Relaxed structures from a DFT study of an adlayer of N(CH3)3 on Al/Rh-terminated RhAl(110)

They can include metastable forms and reference structures, such as a clean host or a free molecule. Learned potentials proposed many of the starting structures, and made any amorphous part.

A slab (Al32C9H27N3Rh32), relaxed in rev-vdW-DF2 with the first 32 atoms held:
103
Lattice="10.3569 0 0 -3.4523 9.7646 0 0 0 25" pbc="T T F"
Rh 0.863 1.221 6
Al 3.452 1.221 6
Rh 6.042 1.221 6
Al 8.631 1.221 6
Al 0 3.662 6
Rh 2.589 3.662 6
Al 5.178 3.662 6
Rh 7.768 3.662 6
Rh -0.863 6.103 6
Al 1.726 6.103 6
Rh 4.315 6.103 6
Al 6.905 6.103 6
Al -1.726 8.544 6
Rh 0.863 8.544 6
Al 3.452 8.544 6
Rh 6.042 8.544 6
Al 0 0 8.114
Rh 2.589 0 8.114
Al 5.178 0 8.114
Rh 7.768 0 8.114
Rh -0.863 2.441 8.114
Al 1.726 2.441 8.114
Rh 4.315 2.441 8.114
Al 6.905 2.441 8.114
Al -1.726 4.882 8.114
Rh 0.863 4.882 8.114
Al 3.452 4.882 8.114
Rh 6.042 4.882 8.114
Rh -2.589 7.324 8.114
Al 0 7.324 8.114
Rh 2.589 7.324 8.114
Al 5.179 7.324 8.114
Rh 0.869 1.223 10.183
Rh 6.047 1.212 10.185
Al 8.639 1.223 10.234
Al 5.166 3.636 10.243
Rh 2.581 3.66 10.182
Rh 7.764 3.659 10.174
Rh -0.896 6.129 10.195
Al 1.721 6.109 10.224
Rh 4.32 6.096 10.167
Rh 6.072 8.528 10.192
Rh 0.861 8.552 10.186
Al 3.442 8.555 10.249
Al 3.454 1.222 10.267
Al 0.011 3.655 10.251
Al 6.905 6.105 10.261
Al -1.724 8.553 10.311
Rh 7.801 0.009 12.235
Rh 6.021 4.845 12.234
Rh 0.857 4.92 12.226
Rh 2.582 7.316 12.236
Rh 2.624 0.056 12.297
Rh -0.85 2.437 12.254
Rh 4.301 2.408 12.271
Al 8.635 4.845 12.318
Al 5.136 7.325 12.301
Al 0.046 0.044 12.386
Al 6.89 2.415 12.412
Al 3.439 4.855 12.371
Rh 7.727 7.284 12.402
Al 0.01 7.377 12.377
Al 1.741 2.52 12.814
Al 1.782 9.763 12.795
H 6.145 5.301 14.842
H 0.387 4.693 14.896
N 7.422 6.987 14.937
H 5.31 6.867 15.002
H 3.406 7.941 15.03
H 4.212 9.529 15
H -0.486 3.16 15.126
H 2.673 4.846 15.141
H 8.51 5.196 15.077
N 2.109 9.589 15.124
N 1.618 3.026 15.183
H -0.857 6.678 15.16
H -2.02 8.849 15.216
H 6.56 8.894 15.171
H 6.381 1.754 15.329
H 3.701 3.405 15.266
C 6.186 6.291 15.328
H 1.117 7.749 15.28
H 0.054 9.175 15.314
H 4.608 1.679 15.364
C 0.376 3.753 15.469
C -1.804 6.22 15.471
C -2.928 8.325 15.534
C 3.392 8.954 15.459
H 0.714 1.191 15.608
H 2.497 1.17 15.63
C 2.758 3.853 15.607
C 5.522 1.176 15.699
C 1.014 8.774 15.666
C 1.609 1.752 15.904
H 6.145 6.169 16.433
H 0.288 3.965 16.555
H -1.849 6.178 16.582
H 7.39 8.267 16.645
H 3.525 8.906 16.559
H 2.766 3.967 16.71
H 5.554 1.134 16.806
H 1.039 8.759 16.774
H 1.594 1.913 17.001

A slab (Al32C9H27N3Rh32), relaxed in rev-vdW-DF2 with the first 32 atoms held:
103
Lattice="10.3569 0 0 -3.4523 9.7646 0 0 0 25" pbc="T T F"
Rh 0.863 1.221 6
Al 3.452 1.221 6
Rh 6.042 1.221 6
Al 8.631 1.221 6
Al 0 3.662 6
Rh 2.589 3.662 6
Al 5.178 3.662 6
Rh 7.768 3.662 6
Rh -0.863 6.103 6
Al 1.726 6.103 6
Rh 4.315 6.103 6
Al 6.905 6.103 6
Al -1.726 8.544 6
Rh 0.863 8.544 6
Al 3.452 8.544 6
Rh 6.042 8.544 6
Al 0 0 8.114
Rh 2.589 0 8.114
Al 5.178 0 8.114
Rh 7.768 0 8.114
Rh -0.863 2.441 8.114
Al 1.726 2.441 8.114
Rh 4.315 2.441 8.114
Al 6.905 2.441 8.114
Al -1.726 4.882 8.114
Rh 0.863 4.882 8.114
Al 3.452 4.882 8.114
Rh 6.042 4.882 8.114
Rh -2.589 7.324 8.114
Al 0 7.324 8.114
Rh 2.589 7.324 8.114
Al 5.179 7.324 8.114
Rh 0.834 1.241 10.208
Al 3.449 1.225 10.244
Rh 6.042 1.216 10.177
Rh 7.801 3.642 10.19
Rh 2.589 3.667 10.183
Al 5.169 3.67 10.247
Rh -0.858 6.104 10.181
Rh 4.316 6.097 10.182
Al 6.904 6.103 10.236
Al -1.723 8.546 10.246
Rh 0.855 8.55 10.18
Al 3.445 8.533 10.24
Rh 6.042 8.546 10.179
Al 8.632 1.224 10.279
Al 0.002 3.659 10.291
Al 1.737 6.102 10.256
Rh 4.31 2.456 12.249
Rh 6.051 4.878 12.236
Rh 4.295 9.733 12.248
Rh 2.583 0.01 12.252
Al 6.867 2.444 12.339
Rh 0.897 4.898 12.268
Rh -2.586 7.32 12.252
Rh 2.593 7.314 12.255
Rh 9.468 2.427 12.425
Al 1.751 2.471 12.371
Al -1.717 4.907 12.358
Al 0.015 7.336 12.446
Al 5.167 7.301 12.397
Al 6.903 9.733 12.363
Al 1.713 9.751 12.429
Al 3.5 4.922 12.832
H 8.348 0.444 14.932
N 9.287 2.348 14.908
H 7.235 1.828 15.044
H -2.401 7.775 15.045
H -0.684 9.476 15.002
H 0.403 0.839 15.115
H 8.048 4.051 15.083
H -0.56 4.394 15.13
N 3.628 4.945 15.083
H 5.65 5.565 15.103
H 1.022 2.509 15.158
H 3.183 2.875 15.216
H 4.91 3.271 15.173
H 1.533 4.745 15.235
H 4.453 6.887 15.213
H 2.119 6.415 15.282
C 8.212 1.445 15.369
C 0.199 1.856 15.475
C 9.019 3.691 15.457
C 4.687 5.865 15.545
C 3.937 3.587 15.576
C 2.33 5.392 15.625
C -0.339 9.155 16.001
H 0.75 9.314 16.044
C -2.07 7.498 16.061
H 8.078 6.427 16.206
N -0.644 7.748 16.201
H 8.222 1.377 16.477
H 0.149 1.844 16.584
H 8.989 3.656 16.567
H 4.754 5.844 16.65
H 3.962 3.578 16.683
H 2.341 5.351 16.731
H 2.63 0.041 16.771
H -2.675 8.074 16.804
C -0.146 7.276 17.48
H 0.938 7.454 17.548
H -0.329 6.195 17.579
H -0.633 7.789 18.343

A slab (Al32C9H27N3Rh32), relaxed in rev-vdW-DF2 with the first 32 atoms held:
103
Lattice="10.3569 0 0 -3.4523 9.7646 0 0 0 25" pbc="T T F"
Rh 0.863 1.221 6
Al 3.452 1.221 6
Rh 6.042 1.221 6
Al 8.631 1.221 6
Al 0 3.662 6
Rh 2.589 3.662 6
Al 5.178 3.662 6
Rh 7.768 3.662 6
Rh -0.863 6.103 6
Al 1.726 6.103 6
Rh 4.315 6.103 6
Al 6.905 6.103 6
Al -1.726 8.544 6
Rh 0.863 8.544 6
Al 3.452 8.544 6
Rh 6.042 8.544 6
Al 0 0 8.114
Rh 2.589 0 8.114
Al 5.178 0 8.114
Rh 7.768 0 8.114
Rh -0.863 2.441 8.114
Al 1.726 2.441 8.114
Rh 4.315 2.441 8.114
Al 6.905 2.441 8.114
Al -1.726 4.882 8.114
Rh 0.863 4.882 8.114
Al 3.452 4.882 8.114
Rh 6.042 4.882 8.114
Rh -2.589 7.324 8.114
Al 0 7.324 8.114
Rh 2.589 7.324 8.114
Al 5.179 7.324 8.114
Rh 0.835 1.247 10.189
Al 3.45 1.23 10.231
Rh 6.041 1.216 10.17
Rh 7.801 3.641 10.198
Rh 2.587 3.669 10.183
Al 5.167 3.669 10.25
Rh -0.856 6.106 10.186
Rh 4.317 6.094 10.183
Al 6.911 6.101 10.226
Al -1.713 8.54 10.248
Rh 0.853 8.546 10.184
Al 3.435 8.522 10.242
Rh 6.036 8.544 10.17
Al 8.632 1.221 10.261
Al 0.005 3.668 10.309
Al 1.727 6.106 10.266
Rh 2.584 0.037 12.231
Rh 6.07 4.889 12.227
Rh 7.765 7.315 12.238
Rh 4.289 9.731 12.235
Al 6.862 2.425 12.317
Rh 4.306 2.451 12.252
Rh 0.901 4.934 12.294
Rh 2.563 7.3 12.271
Al -3.434 9.732 12.301
Rh 9.465 2.392 12.402
Al 1.749 2.494 12.384
Al -1.679 4.914 12.376
Al 5.152 7.301 12.381
Al 1.708 9.746 12.401
Al 3.503 4.909 12.814
Al -0.009 7.393 12.789
H 6.094 4.992 14.822
H 8.197 0.229 14.859
N 9.295 2.038 14.914
H 9.962 0.03 15.002
H 5.408 3.361 15.027
H -2.35 7.536 15.041
H -1.689 9.188 15.028
H 7.231 2.381 15.062
H 0.33 3.579 15.143
H 8.233 3.856 15.116
N -0.243 7.67 15.111
H 1.027 1.942 15.153
N 4.02 4.913 15.2
H 1.774 8.291 15.241
H 0.58 9.605 15.201
C 9.108 0.638 15.329
H 0.877 5.913 15.333
H 4.695 6.908 15.252
C 8.166 2.81 15.444
H 3.118 3.033 15.429
C 5.374 4.391 15.405
H -0.883 5.692 15.398
C 0.179 2.552 15.497
H 2.953 6.699 15.519
C -1.572 8.189 15.471
C 0.785 8.602 15.605
C -0.057 6.345 15.713
C 3.939 6.275 15.74
H 2.063 4.426 15.791
C 3.076 4.03 15.892
H 9.023 0.573 16.435
H 5.642 4.413 16.483
H 0.139 2.528 16.609
H 8.151 2.769 16.555
H -1.683 8.242 16.573
H 0.779 8.637 16.712
H 4.114 6.275 16.835
H -0.036 6.407 16.82
H 3.328 3.949 16.969

A slab (Al32C12H36N4Rh32), relaxed in rev-vdW-DF2 with the first 32 atoms held:
116
Lattice="10.3569 0 0 -3.4523 9.7646 0 0 0 25" pbc="T T F"
Rh 0.863 1.221 6
Al 3.452 1.221 6
Rh 6.042 1.221 6
Al 8.631 1.221 6
Al 0 3.662 6
Rh 2.589 3.662 6
Al 5.178 3.662 6
Rh 7.768 3.662 6
Rh -0.863 6.103 6
Al 1.726 6.103 6
Rh 4.315 6.103 6
Al 6.905 6.103 6
Al -1.726 8.544 6
Rh 0.863 8.544 6
Al 3.452 8.544 6
Rh 6.042 8.544 6
Al 0 0 8.114
Rh 2.589 0 8.114
Al 5.178 0 8.114
Rh 7.768 0 8.114
Rh -0.863 2.441 8.114
Al 1.726 2.441 8.114
Rh 4.315 2.441 8.114
Al 6.905 2.441 8.114
Al -1.726 4.882 8.114
Rh 0.863 4.882 8.114
Al 3.452 4.882 8.114
Rh 6.042 4.882 8.114
Rh -2.589 7.324 8.114
Al 0 7.324 8.114
Rh 2.589 7.324 8.114
Al 5.179 7.324 8.114
Rh 0.864 1.219 10.177
Rh 6.015 1.24 10.202
Al 8.63 1.22 10.243
Rh 2.615 3.643 10.202
Al 0 3.662 10.242
Rh 7.766 3.663 10.175
Rh -0.889 6.122 10.202
Al 1.726 6.103 10.243
Rh 4.316 6.101 10.177
Rh 0.861 8.545 10.175
Al 3.453 8.545 10.242
Rh 6.068 8.525 10.202
Al 3.457 1.229 10.278
Al 5.174 3.657 10.277
Al 6.91 6.111 10.278
Al -1.73 8.54 10.277
Rh 7.766 0 12.246
Rh 0.861 4.882 12.246
Rh 2.593 0.006 12.257
Rh -0.863 2.444 12.261
Rh 6.046 4.888 12.257
Rh 2.59 7.327 12.261
Al 10.335 0.022 12.373
Al 6.932 2.435 12.368
Al 1.7 2.451 12.373
Rh 4.32 2.451 12.433
Al -1.713 4.862 12.368
Al 3.43 4.905 12.373
Rh -2.584 7.333 12.433
Al 0.027 7.317 12.367
Al 5.152 7.334 12.374
Al 1.739 9.744 12.369
N 4.357 2.482 14.873
N -2.543 7.362 14.873
H 6.179 1.401 15.038
H 5.958 3.867 14.971
H -0.721 6.281 15.036
H -0.943 8.748 14.971
H 4.698 0.404 15.105
H 2.53 1.433 15.088
H 9.098 2.287 15.098
H 2.375 3.21 15.073
H 4.333 4.596 15.095
H 8.156 5.284 15.104
H 5.987 6.312 15.087
H 2.183 7.162 15.094
H 5.831 8.088 15.074
H -2.569 9.475 15.095
C 5.147 1.359 15.415
C 2.991 2.369 15.423
C 4.949 3.735 15.389
C -1.752 6.239 15.414
C 6.447 7.248 15.424
C -1.952 8.615 15.389
H 8.996 0.718 15.922
H 2.085 5.597 15.928
H 3.584 8.891 15.938
H 0.134 4.012 15.96
C 9.083 1.802 16.088
C 2.174 6.682 16.087
H 5.162 1.406 16.523
H 3.022 2.381 16.533
H 5.007 3.699 16.498
H -1.736 6.286 16.523
H 6.479 7.259 16.533
H -1.894 8.579 16.498
H 8.172 2.145 16.639
H 1.266 7.028 16.642
N -0.05 2.107 16.81
N 3.402 6.99 16.8
C 3.56 8.428 16.938
C 0.107 3.544 16.956
H 1.048 3.772 17.48
H -0.728 4.004 17.538
H 4.502 8.659 17.456
H 2.726 8.892 17.519
H -0.091 0.345 17.949
H 3.366 5.236 17.95
C -0.011 1.433 18.096
C 3.447 6.324 18.09
H 0.942 1.646 18.604
H 4.402 6.54 18.592
H 9.515 1.751 18.77
H 2.62 6.647 18.767

A slab (Al32C12H36N4Rh32), relaxed in rev-vdW-DF2 with the first 32 atoms held:
116
Lattice="10.3569 0 0 -3.4523 9.7646 0 0 0 25" pbc="T T F"
Rh 0.863 1.221 6
Al 3.452 1.221 6
Rh 6.042 1.221 6
Al 8.631 1.221 6
Al 0 3.662 6
Rh 2.589 3.662 6
Al 5.178 3.662 6
Rh 7.768 3.662 6
Rh -0.863 6.103 6
Al 1.726 6.103 6
Rh 4.315 6.103 6
Al 6.905 6.103 6
Al -1.726 8.544 6
Rh 0.863 8.544 6
Al 3.452 8.544 6
Rh 6.042 8.544 6
Al 0 0 8.114
Rh 2.589 0 8.114
Al 5.178 0 8.114
Rh 7.768 0 8.114
Rh -0.863 2.441 8.114
Al 1.726 2.441 8.114
Rh 4.315 2.441 8.114
Al 6.905 2.441 8.114
Al -1.726 4.882 8.114
Rh 0.863 4.882 8.114
Al 3.452 4.882 8.114
Rh 6.042 4.882 8.114
Rh -2.589 7.324 8.114
Al 0 7.324 8.114
Rh 2.589 7.324 8.114
Al 5.179 7.324 8.114
Rh 0.863 1.218 10.175
Rh 6.017 1.241 10.201
Al 8.631 1.219 10.243
Rh 2.617 3.645 10.203
Al 0.001 3.662 10.243
Rh 7.765 3.661 10.177
Rh -0.888 6.121 10.2
Al 1.727 6.103 10.242
Rh 4.316 6.101 10.177
Rh 0.861 8.545 10.175
Al 3.453 8.545 10.244
Rh 6.068 8.525 10.204
Al 3.458 1.228 10.275
Al 5.175 3.657 10.278
Al 6.909 6.109 10.276
Al -1.731 8.537 10.278
Rh 7.771 0.004 12.248
Rh 0.867 4.886 12.246
Rh 2.591 0.003 12.255
Rh 9.494 2.437 12.261
Rh 6.044 4.886 12.258
Rh 2.585 7.325 12.262
Al 10.343 0.018 12.381
Al 1.702 2.448 12.356
Rh 4.319 2.446 12.432
Al 6.931 2.429 12.386
Al -1.707 4.857 12.36
Al 3.437 4.909 12.389
Rh -2.585 7.321 12.431
Al 0.026 7.312 12.375
Al 5.15 7.33 12.369
Al 1.745 9.745 12.355
N 4.309 2.45 14.858
N -2.561 7.301 14.881
H 3.945 0.376 15.015
H 5.673 0.838 15.039
H 2.239 2.045 15.036
H 2.668 3.784 15.04
H 5.03 4.434 15.04
H -1.177 5.705 15.047
H -1.843 9.29 15.015
H -0.542 2.286 15.079
H 6.295 3.16 15.137
H 7.461 5.218 15.077
H 5.732 6.875 15.112
H -0.583 8.028 15.088
H 6.139 8.616 15.055
H 2.518 7.777 15.157
C 4.667 1.118 15.382
C 2.972 2.787 15.384
C 5.268 3.43 15.417
C 8.179 5.977 15.413
C 6.464 7.633 15.425
C -1.6 8.292 15.409
H 1.218 5.793 15.632
H 8.063 0.775 15.668
C -0.523 2.667 16.115
H -0.227 3.724 16.076
C 2.888 7.762 16.196
H 3.897 8.196 16.201
H 4.653 1.128 16.492
H 2.991 2.777 16.495
H 5.197 3.433 16.526
H 8.192 6.002 16.522
H 6.504 7.656 16.535
H -1.637 8.307 16.519
C 8.1 1.143 16.707
H 0.256 2.104 16.687
N 8.518 2.534 16.715
C 1.591 5.822 16.67
N 2.925 6.396 16.69
H 2.228 8.412 16.823
H 1.615 4.798 17.068
H 7.101 1.044 17.154
H 8.8 0.49 17.284
H 0.869 6.413 17.288
H 8.789 4.144 18.035
C 3.513 6.325 18.016
H 4.535 6.732 17.994
C 8.488 3.086 18.058
H 3.564 5.277 18.349
H 7.469 3.022 18.469
H 9.176 2.549 18.755
H 2.93 6.901 18.774
